Relaxed structures: Fm-3m Ag(111) on P3121 AlAsO4(01-12)

10 cells of Ag(111) on 1 of AlAsO4(01-12), with [1-21] along [2-1-10]; the film is strained by −0.8% and −2.2% in the plane and +1.3% along its normal. The learned potential PET-MAD placed the film on the substrate, for up to three pairs of terminations. DFT then relaxed up to 6 Å on each side of the interface, with the rest of the substrate held and the rest of the film rigid, and the same atoms of each slab alone.

The interface (Ag50Al18As18O72), relaxed in r2SCAN+rVV10:
158
Lattice="4.9585 0 0 0 14.1191 0 0 0 44.8" pbc="T T F"
O 3.459 9.316 6.936
O 2.095 3.025 7.402
O 4.76 0.698 7.842
O 4.281 5.431 7.831
O 1.508 7.55 7.854
As 3.171 4.163 8.237
As 2.613 8.801 8.21
Al 0.727 2.214 8.32
O 2.534 13.107 8.386
Al 0.78 6.212 8.694
O 0.008 12.183 8.699
As 4.095 13.603 8.794
O 4.285 3.105 8.939
O 1.782 10.094 9.027
O 1.953 4.907 9.101
Al 1.63 11.778 9.12
O 3.569 8.296 9.56
O 1.459 1.613 9.79
O 0.967 6.855 10.344
O 3.972 13.967 10.449
O 1.796 12.07 11.089
Al 3.614 8.933 11.172
O 4.242 5.036 11.258
As 1.125 1.987 11.387
O 4.547 10.475 11.496
As 0.222 6.349 11.734
Al 2.819 13.523 11.686
O 4.486 2.2 11.826
O 1.927 3.401 11.765
O 2.071 9.417 11.886
Al 3.6 3.691 12.123
As 1.114 10.758 12.114
O 1.722 0.654 12.205
O 4.238 7.649 12.19
O 1.236 5.972 13.027
O 3.72 13.052 13.101
O 1.241 11.162 13.746
O 3.716 4.123 13.819
O 4.201 9.442 14.641
O 1.759 2.447 14.657
Al 1.12 6.404 14.723
As 3.593 13.457 14.733
O 4.437 0.767 15.028
As 2.731 3.742 15.128
O 2.001 7.886 15.05
Al 0.239 10.801 15.128
O 4.437 6.716 15.227
O 2.001 13.716 15.205
Al 1.12 1.079 15.532
As 3.593 8.146 15.522
O 1.759 5.036 15.598
O 4.201 12.161 15.614
O 3.716 3.36 16.436
O 1.241 10.44 16.509
O 1.236 1.511 17.228
O 3.72 8.55 17.154
O 1.722 6.83 18.05
Al 3.6 3.792 18.132
As 1.114 10.845 18.141
O 4.238 13.954 18.065
O 1.958 12.274 18.436
As 0.252 1.13 18.536
O 4.48 5.274 18.459
Al 2.718 8.189 18.536
O 1.958 4.104 18.636
O 4.48 11.104 18.613
As 1.114 5.533 18.931
Al 3.6 12.586 18.94
O 4.238 2.424 19.007
O 1.722 9.549 19.022
O 1.236 0.748 19.844
O 3.72 7.828 19.918
O 1.241 5.938 20.563
O 3.716 13.018 20.636
O 1.722 11.367 21.399
Al 1.126 1.196 21.546
O 4.182 4.231 21.452
As 3.581 8.238 21.539
O 4.42 9.659 21.828
O 2.008 2.671 21.911
Al 0.216 5.591 21.93
As 2.701 12.633 21.915
O 4.437 1.522 22.014
O 1.994 8.506 21.996
As 3.603 2.936 22.347
Al 1.109 9.996 22.288
O 4.19 6.957 22.43
O 1.771 13.937 22.398
O 3.601 12.174 23.247
O 1.261 5.261 23.294
O 3.791 3.377 23.955
O 1.227 10.471 23.969
As 1.239 5.679 24.909
Al 3.714 12.769 24.892
O 4.835 14.092 24.865
O 1.902 1.626 25.04
O 4.292 8.812 25.037
O 2.111 7.094 25.162
Al 2.912 2.993 25.424
As 0.384 10.094 25.36
O 4.652 5.957 25.52
O 1.868 4.411 25.808
O 4.399 11.423 25.842
O 2.279 13.151 25.827
As 1.139 0.383 25.939
Al 3.691 7.401 25.868
O 1.416 9.745 26.62
O 3.82 2.842 26.879
Ag 2.882 4.545 28.303
Ag 2.88 12.937 28.33
Ag 0.402 0.27 28.426
Ag 0.472 3.121 28.383
Ag 0.39 5.926 28.375
Ag 2.899 7.32 28.396
Ag 0.352 8.658 28.4
Ag 2.907 10.139 28.389
Ag 0.389 11.562 28.375
Ag 2.877 1.619 28.466
Ag 2.034 3.104 30.722
Ag 4.506 4.496 30.736
Ag 2.036 5.902 30.713
Ag 4.507 10.154 30.736
Ag 2.031 11.56 30.722
Ag 4.515 12.975 30.715
Ag 2.056 0.265 30.752
Ag 4.535 1.684 30.765
Ag 4.527 7.325 30.78
Ag 2.028 8.74 30.75
Ag 3.686 0.269 33.113
Ag 1.207 1.681 33.113
Ag 3.686 3.092 33.113
Ag 1.207 4.504 33.113
Ag 3.686 5.916 33.113
Ag 1.207 7.328 33.113
Ag 3.686 8.74 33.113
Ag 1.207 10.152 33.113
Ag 3.686 11.564 33.113
Ag 1.207 12.976 33.113
Ag 0.378 0.265 35.493
Ag 2.857 1.677 35.493
Ag 0.378 3.088 35.493
Ag 2.857 4.5 35.493
Ag 0.378 5.912 35.493
Ag 2.857 7.324 35.493
Ag 0.378 8.736 35.493
Ag 2.857 10.148 35.493
Ag 0.378 11.56 35.493
Ag 2.857 12.972 35.493
Ag 2.027 0.267 37.886
Ag 4.506 1.679 37.886
Ag 2.027 3.091 37.886
Ag 4.506 4.503 37.886
Ag 2.027 5.915 37.886
Ag 4.506 7.327 37.886
Ag 2.027 8.739 37.886
Ag 4.506 10.151 37.886
Ag 2.027 11.563 37.886
Ag 4.506 12.975 37.886

The strained slab of Fm-3m Ag(111) alone (Ag50), relaxed in r2SCAN+rVV10:
50
Lattice="4.9585 0 0 0 14.1191 0 0 0 23.04" pbc="T T F"
Ag 0.394 0.276 6.746
Ag 2.874 1.688 6.746
Ag 0.394 3.1 6.745
Ag 2.874 4.512 6.745
Ag 0.394 5.924 6.746
Ag 2.873 7.336 6.747
Ag 0.395 8.749 6.747
Ag 2.873 10.16 6.746
Ag 0.394 11.572 6.745
Ag 2.873 12.984 6.747
Ag 2.035 0.276 9.145
Ag 4.514 1.688 9.145
Ag 2.035 3.1 9.145
Ag 4.513 4.513 9.144
Ag 2.034 5.924 9.145
Ag 4.513 7.335 9.145
Ag 2.035 8.748 9.145
Ag 4.514 10.159 9.145
Ag 2.035 11.571 9.145
Ag 4.514 12.983 9.145
Ag 3.67 0.278 11.522
Ag 1.19 1.69 11.522
Ag 3.67 3.102 11.522
Ag 1.19 4.514 11.522
Ag 3.67 5.926 11.522
Ag 1.19 7.338 11.522
Ag 3.67 8.75 11.522
Ag 1.19 10.162 11.522
Ag 3.67 11.574 11.522
Ag 1.19 12.986 11.522
Ag 0.361 0.274 13.902
Ag 2.84 1.686 13.902
Ag 0.361 3.098 13.902
Ag 2.84 4.51 13.902
Ag 0.361 5.922 13.902
Ag 2.84 7.334 13.902
Ag 0.361 8.746 13.902
Ag 2.84 10.158 13.902
Ag 0.361 11.57 13.902
Ag 2.84 12.982 13.902
Ag 2.01 0.277 16.295
Ag 4.489 1.689 16.295
Ag 2.01 3.101 16.295
Ag 4.489 4.513 16.295
Ag 2.01 5.925 16.295
Ag 4.489 7.337 16.295
Ag 2.01 8.749 16.295
Ag 4.489 10.161 16.295
Ag 2.01 11.572 16.295
Ag 4.489 12.984 16.295
